Relaxed surfaces of CsNb4O10 (P-1)

Miller indices refer to the conventional cell with roughly a = 10.4 Å, b = 7.7 Å, c = 6.6 Å, alpha = 90.0°, beta = 94.9°, gamma = 79.3°. A slab's termination, or an adsorbate's site, needn't be the most stable one. Unless it was free, the lattice is the bulk crystal's, which may come from another functional.

A (100) slab (2 Cs, 8 Nb and 20 O atoms, net moment 1.7 μB), relaxed in r2SCAN:
30
Lattice="6.6323 0 0 0 7.6967 0 0 0 25.0777" pbc="T T F"
Cs 1.562 3.853 8.409
O 5.685 2.061 8.719
O 5.677 5.639 8.725
O 3.259 1.958 10.336
Nb 5.254 1.936 10.388
O 3.249 5.738 10.351
Nb 5.242 5.761 10.393
O 5.183 7.695 11.035
O 5.177 3.849 11.072
O 0.54 1.955 11.185
O 0.528 5.741 11.205
Nb 2.201 1.921 11.894
Nb 2.19 5.773 11.912
O 2.54 3.848 12.332
O 2.546 7.695 12.323
O 4.478 1.923 12.746
O 4.472 5.773 12.755
Nb 4.817 3.85 13.184
Nb 4.828 7.694 13.166
O 6.489 0.03 13.873
O 6.478 3.816 13.893
O 1.84 1.922 14.005
O 1.835 5.772 14.042
Nb 1.775 0.01 14.685
O 3.769 0.033 14.727
Nb 1.764 3.835 14.69
O 3.758 3.813 14.741
O 1.34 0.131 16.353
O 1.332 3.71 16.359
Cs 5.456 1.918 16.669

A (001) slab (4 Cs, 16 Nb and 40 O atoms, net moment 4 μB), relaxed in r2SCAN:
60
Lattice="7.6967 0 0 1.9259 10.5146 0 0 0 29.0662" pbc="T T F"
O 3.998 3.977 8.207
O 7.546 3.968 8.204
Cs 5.771 1.21 8.939
O 1.842 9.111 9.088
O 5.856 9.136 9.097
O 3.858 6.891 9.347
O 7.688 6.854 9.359
Nb 1.919 7.49 9.682
Nb 5.779 7.517 9.696
Nb 3.866 4.683 9.765
Nb 7.681 4.675 9.762
O 1.925 5.216 10.092
O 5.773 5.259 10.21
O 7.65 3.149 10.885
O 3.895 3.161 10.887
O 1.956 7.614 11.525
O 5.739 7.654 11.538
O 3.846 5.593 12.204
O 7.701 5.594 12.187
Nb 1.923 5.906 12.604
Nb 5.775 5.914 12.584
O 1.923 3.817 12.801
O 5.775 3.833 12.837
Nb 3.853 3.167 12.866
Nb 7.693 3.161 12.857
O 3.884 1.473 13.25
O 7.663 1.47 13.253
Cs 3.852 9.665 13.326
O 1.929 6.584 14.264
O 5.769 6.594 14.25
O 3.853 3.921 14.816
O 7.694 3.931 14.802
Cs 5.771 0.85 15.741
O 1.96 9.045 15.813
O 5.739 9.042 15.816
O 3.847 6.681 16.229
Nb 5.77 7.348 16.2
Nb 1.929 7.354 16.209
O 7.7 6.697 16.265
Nb 3.847 4.6 16.482
Nb 7.7 4.609 16.462
O 1.922 4.921 16.88
O 5.777 4.922 16.863
O 3.883 2.861 17.528
O 7.667 2.901 17.541
O 1.972 7.366 18.182
O 5.728 7.354 18.18
O 3.85 5.255 18.856
O 7.697 5.299 18.974
Nb 1.942 5.839 19.305
Nb 5.757 5.831 19.302
Nb 3.844 2.997 19.37
Nb 7.704 3.024 19.385
O 5.765 3.623 19.719
O 1.934 3.661 19.707
O 3.767 1.379 19.97
O 7.781 1.404 19.978
Cs 3.852 9.304 20.127
O 2.076 6.547 20.862
O 5.625 6.537 20.859
